Relaxed structures from a DFT study of an N vacancy near the interface of Si4O5N2 on Si(001)

They can include metastable forms and reference structures, such as a clean host or a free molecule. Learned potentials proposed many of the starting structures, and made any amorphous part.

A periodic cell (H6N21O54Si154, charge -1), relaxed in r2SCAN:
235
Lattice="11.5491 0 0 0 11.5491 0 -0.5436 -0.5228 28.8671" pbc="T T T"
O 10.966 7.33 0.147
O 0.379 11.338 0.304
O 3.282 11.292 0.31
Si 10.284 11.413 0.513
Si 2.217 3.529 0.633
Si 9.301 3.82 0.602
O 5.136 6.014 0.572
Si 4.561 7.529 0.62
Si 4.932 11.221 0.561
Si 5.224 3.267 0.805
Si 9.521 7.438 0.975
Si 2.266 7.584 1.006
Si 1.832 11.331 1.114
Si 9.569 1.774 1.841
O 5.538 8.054 1.825
Si 5.472 5.231 2.011
Si 1.793 5.511 1.997
Si 9.554 9.562 1.958
Si 5.487 1.428 2.104
Si 1.845 1.81 2.226
Si 9.366 5.521 2.228
Si 5.529 9.651 2.248
Si 1.813 9.408 2.382
Si 7.575 1.709 3.258
Si 11.365 1.851 3.42
Si 11.402 5.544 3.413
Si 7.378 5.615 3.409
Si 7.607 9.642 3.371
Si 3.646 5.551 3.485
Si 11.334 9.449 3.515
Si 3.708 1.709 3.614
Si 3.693 9.564 3.724
Si 7.489 3.65 4.719
Si 7.485 7.612 4.701
Si 7.576 -0.078 4.808
Si 11.351 7.487 4.803
Si 11.364 11.44 4.786
Si 3.698 3.678 4.897
Si 11.38 3.7 4.858
Si 3.695 7.507 4.857
Si 3.643 11.44 5.044
Si 9.4 7.529 6.127
Si 9.47 -0.111 6.186
Si 1.749 3.681 6.23
Si 5.638 3.673 6.206
Si 9.408 3.699 6.152
Si 1.732 7.531 6.175
Si 5.629 7.556 6.181
Si 5.655 11.422 6.218
Si 1.669 11.43 6.25
Si 5.64 5.627 7.547
Si 9.41 5.628 7.533
Si 1.704 9.47 7.53
Si 9.438 9.476 7.504
Si 1.721 1.78 7.607
Si 5.62 1.767 7.586
Si 9.445 1.792 7.563
Si 1.742 5.628 7.571
Si 5.608 9.48 7.551
Si 3.675 1.756 8.917
Si 7.529 1.762 8.939
Si 3.691 5.637 8.914
Si 7.525 5.633 8.945
Si 11.347 5.635 8.917
Si 3.64 9.498 8.871
Si 7.531 9.49 8.907
Si 11.351 9.487 8.899
Si 11.358 1.782 8.951
Si -0.183 -0.157 10.308
Si 3.65 -0.163 10.283
Si 7.515 -0.157 10.317
Si -0.184 3.7 10.288
Si 3.676 3.681 10.257
Si 7.512 3.686 10.272
Si -0.183 7.59 10.269
Si 3.651 7.6 10.256
Si 7.523 7.585 10.28
Si 1.761 3.666 11.632
Si 5.587 3.692 11.627
Si 9.428 3.652 11.613
Si 9.454 7.613 11.63
Si 5.574 7.668 11.611
Si 1.753 -0.163 11.687
Si 5.556 -0.153 11.662
Si 9.447 -0.148 11.681
Si 1.736 7.567 11.656
Si 9.47 5.62 12.842
Si 5.525 5.702 12.847
Si 5.551 1.768 13.017
Si 1.744 5.594 12.963
Si 1.732 1.765 13.059
Si 9.431 1.771 13.054
Si 1.789 9.472 13.083
Si 5.603 9.533 13.114
Si 9.436 9.504 13.078
Si 7.504 5.784 14.041
Si -0.226 5.442 14.251
Si 3.682 5.684 14.311
Si -0.199 1.72 14.444
Si 7.468 1.74 14.382
Si 3.66 1.823 14.437
Si -0.167 9.432 14.407
Si 3.699 9.471 14.533
Si 7.542 9.643 14.52
Si 7.315 3.873 15.292
Si -0.138 7.368 15.526
Si 7.514 7.561 15.586
Si 3.595 3.819 15.748
Si -0.206 -0.221 15.819
Si 3.713 -0.086 15.822
Si -0.281 3.621 15.847
Si 3.723 7.483 15.88
Si 7.601 0.01 16.066
Si 9.047 3.872 16.764
Si 5.605 4.461 16.802
Si 9.47 7.096 16.77
Si 1.669 6.885 16.933
Si 1.725 0.19 17.033
H 1.708 1.688 17.028
Si 5.774 6.813 16.958
Si 1.691 4.371 17.082
Si 5.555 -0.015 17.321
N 9.274 5.443 17.416
Si 9.658 -0.011 17.493
O 8.27 2.779 17.792
O 1.349 7.862 18.218
O 5.349 10.128 18.203
N 5.616 1.364 18.444
O 6.012 3.973 18.351
N 9.754 7.66 18.397
O 6.293 6.983 18.509
O 9.444 10.253 18.456
O 10.203 1.145 18.554
Si 6.867 2.617 18.622
O 1.984 3.691 18.555
Si 9.696 6.035 18.948
Si 1.813 -0.046 19.372
O 11.131 5.47 19.45
Si 9.367 8.953 19.42
O 3.405 8.678 19.535
Si 4.411 9.954 19.546
N 3.534 -0.096 19.601
Si 1.796 8.391 19.678
Si 4.506 1.329 19.819
Si 7.138 7.08 19.901
N 1.006 1.491 19.961
Si 1.893 3.036 20.049
N 7.779 8.693 20.016
N 1.162 9.995 20.041
Si 10.828 1.324 20.071
O 7.358 2.34 20.126
N 8.5 5.965 20.134
N 3.436 2.501 20.613
O 1.38 7.108 20.662
O 10.362 9.014 20.744
O 7.538 -0.275 20.826
Si 0.442 5.727 20.814
O 5.393 9.723 20.805
O 10.566 -0.026 20.901
O 10.115 2.493 20.948
H 6.134 6.84 20.936
O 1.308 4.312 20.958
Si 6.996 9.766 21.083
Si -0.12 10.185 21.194
Si 7.007 1.204 21.259
N 5.328 1.148 21.366
Si 9.052 5.715 21.751
N 10.785 5.957 22.035
H 2.871 0.416 22.074
Si 3.816 1.536 22.109
O 8.612 4.229 22.205
Si 9.196 2.732 22.296
O 7.934 1.712 22.474
O 8.121 6.766 22.544
O 7.28 9.297 22.615
O 0.543 10.372 22.65
O 5.636 7.409 23.341
Si 7.212 7.837 23.329
O 3.845 1.919 23.687
O 10.017 2.59 23.654
H 1.698 5.544 23.723
Si 11.054 6.352 23.726
O 10.968 7.956 23.974
Si 0.788 10.882 24.239
H 7.22 4.369 24.342
O 3.182 7.856 24.343
N 0.911 5.581 24.364
O 9.746 5.703 24.448
O 2.392 -0.214 24.469
O 0.078 0.793 24.451
Si 4.703 7.426 24.675
Si 3.523 0.855 24.937
Si 10.419 1.718 24.95
N 7.804 7.745 24.925
N 7.248 4.91 25.196
O 4.925 0.118 25.32
O 4.717 5.922 25.329
Si 8.454 6.139 25.318
Si -0.149 8.913 25.297
O 9.22 0.829 25.572
Si 2.09 8.162 25.587
O 9.953 9.819 25.648
N 5.336 8.575 25.798
Si 1.418 5.436 26.02
Si 7.023 8.796 26.048
N 7.303 10.494 26.019
O 10.858 2.782 26.071
O 3.135 1.738 26.239
Si 5.831 5.071 26.157
O 2.429 4.193 26.274
Si 8.965 10.921 26.258
O 2.215 6.759 26.471
Si 5.929 -0.154 26.587
O 2.839 9.267 26.571
O -0.443 7.904 26.67
N 5.139 3.609 26.768
N 8.951 6.232 26.935
Si 3.445 3.161 26.981
N 0.042 5.226 27.03
Si 4.346 9.072 27.098
O 6.453 1.227 27.256
Si -0.406 3.619 27.402
O 6.367 5.944 27.435
Si 10.562 6.579 27.39
O 7.388 8.349 27.576
N 5.021 10.51 27.805
O 9.153 -0.486 27.888
Si 6.108 2.682 27.897
Si 7.671 6.779 27.938
O 0.717 2.778 28.208
O 4.361 7.904 28.213
O 7.492 3.33 28.432
O 9.951 3.683 28.467
H 1.195 7.358 28.538
N 3.215 2.956 28.719

A periodic cell (H6N21O54Si154, charge +1), relaxed in r2SCAN:
235
Lattice="11.5491 0 0 0 11.5491 0 -0.5436 -0.5228 28.8671" pbc="T T T"
O 10.849 7.335 0.117
O 3.258 11.316 0.294
O 0.366 11.358 0.288
Si 9.295 3.849 0.498
Si 10.275 11.425 0.51
O 5.1 6.059 0.55
Si 4.509 7.569 0.6
Si 4.898 11.277 0.618
Si 2.172 3.592 0.667
Si 5.155 3.33 0.827
Si 9.43 7.466 1.019
Si 2.222 7.6 1.01
Si 1.812 11.363 1.116
O 5.57 8.128 1.702
Si 9.537 1.809 1.788
Si 5.445 5.288 2.01
Si 1.771 5.543 2.035
Si 9.522 9.595 1.971
Si 5.456 1.489 2.109
Si 1.817 1.841 2.223
Si 9.386 5.505 2.192
Si 5.515 9.682 2.257
Si 1.786 9.436 2.375
Si 7.56 1.73 3.244
Si 11.331 1.868 3.398
Si 7.384 5.608 3.38
Si 11.386 5.562 3.432
Si 7.584 9.658 3.389
Si 3.638 5.579 3.501
Si 11.314 9.457 3.518
Si 3.678 1.731 3.621
Si 3.675 9.558 3.718
Si 7.479 3.658 4.716
Si 7.489 7.605 4.691
Si 7.565 -0.056 4.81
Si 11.338 7.501 4.816
Si 11.345 11.456 4.777
Si 3.689 3.695 4.904
Si 11.362 3.703 4.857
Si 3.686 7.519 4.875
Si 3.633 11.444 5.033
Si 9.392 7.532 6.137
Si 9.461 -0.103 6.188
Si 1.736 3.684 6.229
Si 5.633 3.674 6.208
Si 9.396 3.701 6.156
Si 1.723 7.534 6.187
Si 5.634 7.551 6.178
Si 1.659 11.434 6.241
Si 5.644 11.427 6.216
Si 9.409 5.627 7.54
Si 1.702 9.476 7.532
Si 5.615 9.479 7.546
Si 9.435 9.48 7.507
Si 1.72 1.779 7.606
Si 5.619 1.767 7.589
Si 9.444 1.794 7.568
Si 1.738 5.625 7.577
Si 5.642 5.623 7.551
Si 3.675 1.749 8.92
Si 7.53 1.756 8.944
Si 3.693 5.627 8.916
Si 11.348 5.626 8.925
Si 3.646 9.49 8.867
Si 7.533 9.486 8.91
Si 11.352 9.482 8.902
Si 11.36 1.776 8.954
Si 7.527 5.624 8.951
Si -0.174 -0.166 10.312
Si 3.662 -0.175 10.284
Si 7.524 -0.165 10.322
Si -0.174 3.689 10.297
Si 3.686 3.671 10.264
Si 7.521 3.675 10.281
Si -0.173 7.582 10.272
Si 3.662 7.591 10.254
Si 7.532 7.578 10.281
Si 1.774 3.65 11.641
Si 9.439 3.636 11.624
Si 5.599 3.675 11.637
Si 9.465 7.598 11.631
Si 5.585 7.651 11.613
Si 1.766 -0.181 11.689
Si 5.567 -0.17 11.667
Si 9.458 -0.164 11.686
Si 1.75 7.552 11.657
Si 9.486 5.607 12.85
Si 5.544 5.686 12.856
Si 5.57 1.745 13.026
Si 1.762 5.579 12.967
Si 1.757 1.743 13.065
Si 9.451 1.749 13.063
Si 1.81 9.452 13.086
Si 5.623 9.512 13.118
Si 9.456 9.483 13.08
Si 7.523 5.762 14.056
Si -0.206 5.429 14.256
Si 3.702 5.66 14.318
Si -0.171 1.694 14.448
Si 7.49 1.706 14.391
Si -0.145 9.407 14.409
Si 3.684 1.795 14.451
Si 3.723 9.446 14.536
Si 7.566 9.605 14.524
Si 7.34 3.841 15.296
Si -0.113 7.351 15.544
Si 7.54 7.532 15.612
Si -0.163 -0.251 15.823
Si 3.756 -0.12 15.836
Si -0.249 3.599 15.839
Si 3.624 3.793 15.758
Si 3.746 7.459 15.884
Si 7.643 -0.038 16.069
Si 9.083 3.831 16.755
Si 5.638 4.426 16.813
Si 9.501 7.055 16.791
Si 1.7 6.867 16.942
Si 1.769 0.142 17.05
Si 5.79 6.78 16.969
H 1.748 1.64 17.085
Si 1.714 4.356 17.072
Si 5.61 -0.07 17.329
N 9.292 5.398 17.431
Si 9.707 -0.071 17.494
O 8.332 2.728 17.795
O 5.401 10.085 18.243
O 1.399 7.829 18.255
O 6.064 3.931 18.359
N 9.793 7.591 18.441
N 5.689 1.314 18.454
O 6.284 6.95 18.541
O 9.512 10.194 18.477
O 10.264 1.063 18.581
Si 6.929 2.58 18.622
O 1.983 3.691 18.561
Si 9.713 5.965 18.962
Si 1.877 -0.091 19.389
Si 9.424 8.901 19.435
O 11.143 5.397 19.479
N 3.594 -0.135 19.647
O 3.455 8.634 19.603
Si 4.463 9.911 19.581
Si 1.844 8.343 19.713
Si 4.573 1.293 19.806
Si 7.154 7.04 19.901
N 1.081 1.451 19.975
Si 1.947 3.008 20.032
N 7.832 8.637 20.032
Si 10.908 1.273 20.07
O 7.427 2.329 20.137
N 1.226 9.955 20.11
N 8.492 5.883 20.153
N 3.515 2.507 20.566
O 1.385 7.063 20.699
O 7.593 -0.302 20.802
Si 0.478 5.664 20.818
O 10.394 8.989 20.79
O 5.454 9.678 20.849
O 10.176 2.466 20.903
O 10.676 -0.036 20.996
O 1.346 4.258 20.991
H 6.189 6.827 20.985
Si 7.061 9.744 21.059
Si -0.066 10.135 21.232
Si 7.077 1.184 21.25
N 5.398 1.147 21.37
Si 9.047 5.593 21.737
N 10.769 5.855 22.028
H 2.937 0.522 22.11
Si 3.904 1.621 22.075
Si 9.322 2.606 22.293
O 8.717 4.114 22.31
O 8.035 1.625 22.481
O 8.175 6.659 22.629
O 7.418 9.284 22.608
O 0.544 10.208 22.76
Si 7.345 7.843 23.313
O 10.302 2.283 23.538
O 5.789 7.439 23.482
O 3.944 2.113 23.633
Si 10.976 6.204 23.687
H 1.169 4.702 23.779
O 10.738 7.826 23.99
H 6.872 4.576 24.186
O 3.237 8.13 24.233
Si 1.098 10.716 24.227
N 0.878 5.534 24.278
O 2.51 0.002 24.362
O 9.691 5.567 24.521
Si 4.686 7.546 24.669
O 0.062 0.316 24.782
Si 3.541 1.139 24.91
Si 10.591 1.567 24.96
N 8.085 7.881 24.964
N 6.999 5.01 25.092
Si 9.84 8.426 25.203
O 4.52 6.057 25.323
Si 2.086 8.69 25.3
Si 8.375 5.919 25.372
O 9.715 10.005 25.362
O 4.868 0.377 25.452
O 9.233 0.983 25.648
N 5.356 8.629 25.822
O -0.416 2.755 25.915
Si 1.306 5.692 25.945
O 1.577 7.301 26.043
O 2.944 2.09 26.082
Si 5.633 5.186 26.149
Si 7.001 8.912 26.107
N 7.221 10.614 26.054
Si 8.855 -0.457 26.262
O 2.458 4.652 26.451
O 2.876 9.488 26.481
O 10.493 7.864 26.562
Si 5.864 -0.015 26.68
N 5.046 3.716 26.781
Si 3.337 3.386 27.017
N -0.049 5.291 26.96
N 8.747 5.999 27.001
Si 4.323 9.158 27.115
O 6.453 1.341 27.34
Si -0.387 3.614 27.287
O 6.19 6.105 27.37
Si 10.345 6.465 27.408
O 7.466 8.364 27.554
O 9.196 10.989 27.835
Si 6.031 2.81 27.939
N 5.02 10.557 27.851
Si 7.541 6.764 27.986
O 4.174 7.922 28.126
O 0.709 2.891 28.203
O 9.833 3.523 28.172
O 7.388 3.519 28.461
H 1.163 7.3 28.51
N 3.155 3.036 28.721

A periodic cell (H6N21O54Si154, charge +1), relaxed in r2SCAN:
235
Lattice="11.5491 0 0 0 11.5491 0 -0.5436 -0.5228 28.8671" pbc="T T T"
O 10.915 7.258 0.191
O 0.421 11.335 0.288
O 3.317 11.303 0.289
O 5.106 6.045 0.528
Si 10.327 11.397 0.495
Si 2.228 3.524 0.639
Si 9.299 3.831 0.598
Si 4.543 7.568 0.58
Si 4.965 11.274 0.568
Si 5.24 3.289 0.797
Si 9.467 7.432 1.018
Si 2.259 7.583 1.014
Si 1.87 11.334 1.109
O 5.596 8.101 1.707
Si 9.576 1.768 1.808
Si 5.466 5.268 1.976
Si 1.798 5.506 1.997
Si 9.57 9.568 1.96
Si 5.511 1.463 2.106
Si 1.864 1.807 2.225
Si 9.361 5.506 2.248
Si 5.567 9.67 2.221
Si 1.833 9.416 2.38
Si 7.599 1.707 3.256
Si 11.374 1.846 3.401
Si 11.41 5.543 3.413
Si 7.366 5.609 3.406
Si 7.625 9.646 3.374
Si 3.658 5.553 3.475
Si 11.355 9.447 3.513
Si 3.726 1.714 3.615
Si 3.729 9.554 3.702
Si 7.496 3.645 4.718
Si 7.501 7.607 4.697
Si 7.593 -0.078 4.811
Si 11.391 3.692 4.849
Si 3.718 7.504 4.85
Si 11.37 7.484 4.801
Si 11.379 11.439 4.778
Si 3.718 3.681 4.894
Si 3.671 11.43 5.029
Si 9.421 3.694 6.146
Si 9.418 7.523 6.123
Si 1.763 3.675 6.22
Si 5.654 3.663 6.209
Si 1.754 7.526 6.169
Si 5.649 7.549 6.179
Si 1.693 11.424 6.235
Si 5.674 11.416 6.218
Si 9.49 11.434 6.184
Si 5.663 5.618 7.547
Si 9.431 5.621 7.53
Si 1.726 9.466 7.522
Si 5.63 9.472 7.549
Si 9.458 9.469 7.5
Si 1.743 1.771 7.597
Si 5.638 1.758 7.589
Si 9.464 1.787 7.559
Si 1.763 5.62 7.564
Si 3.693 1.745 8.916
Si -0.169 1.772 8.943
Si 7.551 1.753 8.938
Si 3.712 5.625 8.909
Si 7.549 5.622 8.944
Si 11.37 5.624 8.914
Si 3.661 9.488 8.866
Si 7.554 9.48 8.904
Si 11.373 9.477 8.893
Si 3.674 7.589 10.249
Si -0.16 -0.168 10.301
Si 3.672 -0.175 10.279
Si 7.54 -0.167 10.315
Si -0.159 3.687 10.285
Si 3.699 3.67 10.256
Si 7.539 3.674 10.274
Si -0.158 7.58 10.265
Si 7.55 7.575 10.277
Si 9.455 3.635 11.617
Si 1.785 3.652 11.631
Si 5.613 3.679 11.626
Si 9.481 7.599 11.629
Si 5.598 7.653 11.603
Si 1.776 -0.178 11.682
Si 5.58 -0.167 11.657
Si 9.473 -0.162 11.679
Si 1.762 7.553 11.651
Si 9.499 5.605 12.843
Si 5.552 5.69 12.844
Si 5.579 1.751 13.013
Si 1.769 5.581 12.96
Si 1.758 1.748 13.056
Si 9.46 1.75 13.061
Si 1.816 9.457 13.078
Si 5.632 9.517 13.106
Si 9.467 9.49 13.078
Si 7.531 5.77 14.039
Si -0.195 5.433 14.254
Si 3.709 5.67 14.307
Si -0.164 1.702 14.449
Si 7.492 1.717 14.386
Si 3.688 1.811 14.431
Si -0.135 9.413 14.407
Si 3.73 9.448 14.523
Si 7.569 9.613 14.516
Si 7.343 3.854 15.285
Si -0.112 7.357 15.538
Si 7.545 7.539 15.595
Si 3.626 3.803 15.746
Si -0.163 -0.245 15.827
Si 3.758 -0.106 15.809
Si -0.243 3.607 15.845
Si 3.75 7.468 15.875
Si 7.634 -0.027 16.068
Si 9.083 3.854 16.744
Si 5.635 4.436 16.799
Si 9.5 7.073 16.784
Si 1.702 6.881 16.934
Si 1.783 0.169 17.034
Si 5.794 6.788 16.95
H 1.765 1.666 17.081
Si 1.726 4.376 17.07
Si 5.584 -0.063 17.321
N 9.292 5.417 17.431
Si 9.692 -0.05 17.486
O 8.308 2.737 17.764
O 1.393 7.845 18.244
O 5.315 10.115 18.25
O 6.038 3.926 18.359
N 9.782 7.624 18.432
N 5.653 1.313 18.487
O 6.29 6.959 18.516
O 9.482 10.236 18.491
O 10.246 1.11 18.556
Si 6.919 2.587 18.6
O 2.035 3.725 18.576
Si 9.704 5.995 18.962
Si 1.846 -0.065 19.368
Si 9.383 8.925 19.43
O 11.136 5.43 19.482
O 3.414 8.66 19.63
Si 4.425 9.923 19.611
Si 1.804 8.367 19.707
N 3.549 -0.112 19.77
Si 4.556 1.267 19.83
N 1.066 1.5 19.936
Si 7.137 7.046 19.895
Si 10.885 1.331 20.04
Si 1.886 3.062 20.038
N 7.793 8.655 20.023
O 7.467 2.314 20.098
N 8.491 5.919 20.147
N 1.175 9.988 20.072
N 3.48 2.545 20.626
O 1.353 7.103 20.701
O 7.575 -0.318 20.817
Si 0.437 5.713 20.84
O 10.352 9.029 20.79
O 10.197 2.527 20.904
H 6.136 6.823 20.94
O 5.423 9.733 20.862
O 10.641 0.018 20.953
O 1.326 4.299 21.002
Si 7.031 9.723 21.096
Si 7.173 1.185 21.226
Si -0.114 10.179 21.199
N 5.465 1.251 21.385
Si 9.018 5.67 21.762
Si 4.225 2.099 22.065
N 10.755 5.893 22.052
O 8.644 4.168 22.249
Si 9.319 2.709 22.28
H 1.334 1.173 22.464
O 8.084 1.653 22.46
O 8.068 6.701 22.569
O 7.324 9.27 22.628
O 0.526 10.348 22.725
Si 7.191 7.814 23.341
O 5.593 7.454 23.353
Si 1.14 0.132 23.486
O 3.911 2.114 23.603
O 10.234 2.486 23.577
Si 11.01 6.203 23.737
H 1.167 4.627 23.81
O 10.986 7.802 24.067
O 2.607 -0.047 24.212
N 0.876 5.442 24.335
O 3.121 8.053 24.32
H 7.143 4.368 24.351
O 9.668 5.632 24.461
O 0.172 0.665 24.655
Si 4.632 7.524 24.667
Si 3.662 0.999 24.888
N 7.797 7.752 24.938
Si 10.508 1.695 24.964
N 7.135 4.964 25.166
O 5.038 0.273 25.285
O 4.607 6.026 25.345
Si 8.393 6.118 25.338
Si -0.334 8.726 25.402
O 9.263 0.845 25.536
Si 2.041 8.423 25.532
O 10.111 9.931 25.489
N 5.309 8.663 25.776
O 10.917 2.807 26.034
Si 1.374 5.492 25.997
Si 7.004 8.815 26.049
N 7.359 10.509 25.993
O 3.113 1.876 26.111
Si 5.741 5.149 26.147
Si 9.024 10.934 26.217
O 2.47 4.354 26.339
O 1.942 6.971 26.294
O 2.819 9.45 26.525
Si 6.007 -0.094 26.59
N 5.124 3.654 26.751
O 10.947 7.865 26.751
Si 3.44 3.238 26.999
N 0.032 5.228 27.049
N 8.88 6.177 26.96
Si 4.323 9.17 27.083
O 6.53 1.293 27.237
Si -0.381 3.604 27.409
O 6.288 6.03 27.406
Si 10.48 6.483 27.458
O 7.379 8.37 27.569
N 5.046 10.585 27.774
O 9.258 10.985 27.823
Si 6.123 2.741 27.89
Si 7.616 6.792 27.965
O 4.236 7.957 28.138
O 0.754 2.77 28.183
O 7.488 3.423 28.423
O 9.953 3.633 28.436
H 1.174 7.328 28.541
N 3.223 2.949 28.704

A periodic cell (H6N21O54Si154, net moment 1 μB), relaxed in r2SCAN:
235
Lattice="11.5491 0 0 0 11.5491 0 -0.5436 -0.5228 28.8671" pbc="T T T"
O 10.966 7.379 0.13
O 0.382 11.343 0.292
O 3.276 11.295 0.299
Si 10.288 11.416 0.518
Si 2.211 3.544 0.64
Si 9.3 3.838 0.595
O 5.131 6.026 0.561
Si 4.557 7.541 0.618
Si 4.923 11.24 0.578
Si 5.217 3.283 0.813
Si 9.521 7.463 0.979
Si 2.268 7.589 1.025
Si 1.83 11.34 1.116
Si 9.57 1.787 1.828
O 5.578 8.081 1.772
Si 5.472 5.25 2.009
Si 1.793 5.516 2.01
Si 9.553 9.579 1.971
Si 5.484 1.445 2.107
Si 1.841 1.819 2.224
Si 9.373 5.537 2.221
Si 5.536 9.663 2.247
Si 1.81 9.42 2.386
Si 7.577 1.719 3.255
Si 11.362 1.856 3.418
Si 7.382 5.627 3.404
Si 11.401 5.552 3.42
Si 7.606 9.654 3.381
Si 3.651 5.558 3.49
Si 11.335 9.456 3.525
Si 3.704 1.716 3.617
Si 3.698 9.563 3.72
Si 7.491 3.66 4.716
Si 7.486 7.619 4.705
Si 7.578 -0.065 4.813
Si 11.351 7.493 4.81
Si 11.364 11.448 4.79
Si 3.7 3.684 4.901
Si 11.378 3.704 4.859
Si 3.697 7.511 4.862
Si 3.647 11.441 5.041
Si 9.4 7.534 6.133
Si 9.472 -0.104 6.191
Si 1.748 3.685 6.23
Si 5.642 3.678 6.207
Si 9.407 3.704 6.154
Si 1.734 7.535 6.18
Si 5.631 7.561 6.185
Si 5.656 11.428 6.22
Si 1.674 11.434 6.25
Si 9.41 5.631 7.537
Si 1.706 9.475 7.533
Si 9.438 9.481 7.509
Si 1.723 1.784 7.608
Si 5.622 1.773 7.588
Si 9.446 1.798 7.567
Si 1.743 5.631 7.574
Si 5.642 5.63 7.55
Si 5.611 9.486 7.553
Si 3.676 1.76 8.92
Si 7.53 1.765 8.943
Si 3.692 5.639 8.917
Si 7.526 5.635 8.949
Si 11.348 5.637 8.921
Si 3.642 9.5 8.874
Si 7.532 9.493 8.911
Si 11.352 9.489 8.902
Si 11.36 1.785 8.953
Si -0.182 -0.155 10.309
Si 3.652 -0.161 10.285
Si 7.516 -0.154 10.321
Si -0.181 3.702 10.291
Si 3.678 3.683 10.262
Si 7.513 3.687 10.278
Si -0.181 7.592 10.272
Si 3.654 7.602 10.258
Si 7.524 7.587 10.283
Si 1.763 3.667 11.636
Si 5.589 3.692 11.633
Si 9.43 3.652 11.617
Si 9.456 7.613 11.632
Si 5.576 7.667 11.615
Si 1.755 -0.162 11.688
Si 5.557 -0.152 11.665
Si 9.449 -0.147 11.684
Si 1.738 7.568 11.658
Si 9.473 5.62 12.846
Si 5.528 5.702 12.854
Si 5.552 1.766 13.023
Si 1.746 5.595 12.966
Si 1.735 1.765 13.062
Si 9.435 1.77 13.058
Si 1.792 9.473 13.085
Si 5.605 9.533 13.117
Si 9.439 9.504 13.079
Si 7.508 5.781 14.048
Si -0.223 5.443 14.255
Si 3.683 5.684 14.316
Si -0.195 1.719 14.448
Si 7.471 1.735 14.386
Si 3.66 1.822 14.443
Si -0.164 9.43 14.408
Si 3.702 9.471 14.536
Si 7.546 9.638 14.522
Si 7.318 3.867 15.296
Si -0.136 7.369 15.531
Si 7.517 7.558 15.593
Si -0.203 -0.224 15.822
Si 3.717 -0.088 15.828
Si -0.276 3.62 15.849
Si 3.597 3.818 15.755
Si 3.722 7.484 15.884
Si 7.607 0.002 16.068
Si 9.051 3.864 16.765
Si 5.608 4.457 16.806
Si 9.473 7.091 16.775
Si 1.671 6.889 16.939
Si 1.728 0.177 17.041
Si 5.772 6.809 16.957
H 1.712 1.676 17.061
Si 1.693 4.375 17.084
Si 5.564 -0.021 17.321
N 9.272 5.437 17.419
Si 9.663 -0.024 17.496
O 8.284 2.773 17.805
O 1.348 7.865 18.232
O 5.355 10.123 18.21
O 6.018 3.969 18.356
N 9.76 7.645 18.412
N 5.631 1.356 18.453
O 6.284 6.98 18.514
O 9.462 10.243 18.472
O 10.211 1.119 18.573
Si 6.877 2.616 18.628
O 1.98 3.7 18.565
Si 9.694 6.019 18.95
Si 1.821 -0.052 19.379
Si 9.371 8.941 19.424
O 11.128 5.452 19.456
Si 4.416 9.949 19.548
N 3.541 -0.1 19.613
O 3.408 8.674 19.552
Si 1.802 8.383 19.69
Si 4.518 1.322 19.817
Si 7.133 7.072 19.897
N 1.017 1.487 19.973
Si 1.9 3.034 20.049
N 7.783 8.682 20.02
Si 10.842 1.316 20.076
O 7.36 2.347 20.14
N 8.492 5.947 20.138
N 1.176 9.99 20.084
N 3.445 2.498 20.613
O 1.375 7.102 20.675
O 7.546 -0.276 20.823
Si 0.446 5.716 20.809
O 10.356 9.013 20.765
O 5.397 9.719 20.811
O 10.119 2.494 20.935
H 6.139 6.835 20.943
O 10.601 -0.014 20.959
O 1.313 4.305 20.977
Si 7.001 9.766 21.073
Si -0.121 10.171 21.206
Si 7.013 1.202 21.262
N 5.334 1.143 21.376
Si 9.039 5.694 21.747
N 10.777 5.937 22.031
H 2.873 0.418 22.08
Si 3.821 1.54 22.098
O 8.631 4.21 22.241
Si 9.213 2.709 22.289
O 7.95 1.696 22.482
O 8.121 6.749 22.559
O 7.289 9.299 22.61
O 0.506 10.303 22.717
O 5.632 7.415 23.335
Si 7.212 7.841 23.314
O 10.089 2.516 23.618
O 3.825 1.935 23.679
H 1.566 5.178 23.655
Si 11.04 6.289 23.708
O 10.991 7.904 24.008
Si 0.848 10.872 24.227
H 7.205 4.381 24.349
N 0.896 5.521 24.333
O 3.18 7.913 24.307
O 2.411 -0.221 24.474
O 9.726 5.697 24.456
O 0.054 0.684 24.578
Si 4.705 7.447 24.663
Si 3.528 0.893 24.938
N 7.795 7.769 24.918
Si 10.422 1.71 24.968
N 7.221 4.938 25.193
O 4.915 0.148 25.33
O 4.687 5.958 25.343
Si 8.433 6.155 25.314
Si -0.318 8.897 25.302
O 9.191 0.87 25.597
Si 2.145 8.223 25.552
O 9.918 9.881 25.556
N 5.312 8.604 25.786
O 10.886 2.8 26.048
Si 1.399 5.44 25.985
Si 7 8.815 26.039
N 7.282 10.515 26.012
O 3.102 1.778 26.222
Si 5.811 5.096 26.163
O 2.449 4.252 26.285
Si 8.922 10.963 26.262
O 2.118 6.83 26.394
O 2.821 9.319 26.547
Si 5.914 -0.13 26.6
O -0.417 7.937 26.654
N 5.131 3.629 26.769
N 8.949 6.284 26.922
Si 3.439 3.187 26.993
N 0.033 5.253 27.009
Si 4.336 9.098 27.102
O 6.448 1.247 27.262
Si -0.408 3.638 27.393
O 6.365 5.975 27.428
Si 10.556 6.592 27.391
O 7.368 8.377 27.566
N 5.009 10.525 27.807
Si 6.1 2.705 27.909
Si 7.665 6.811 27.944
O 9.175 11.019 27.87
O 0.718 2.813 28.2
O 4.295 7.899 28.173
O 7.485 3.357 28.428
O 9.931 3.704 28.429
H 1.218 7.335 28.541
N 3.208 2.969 28.718
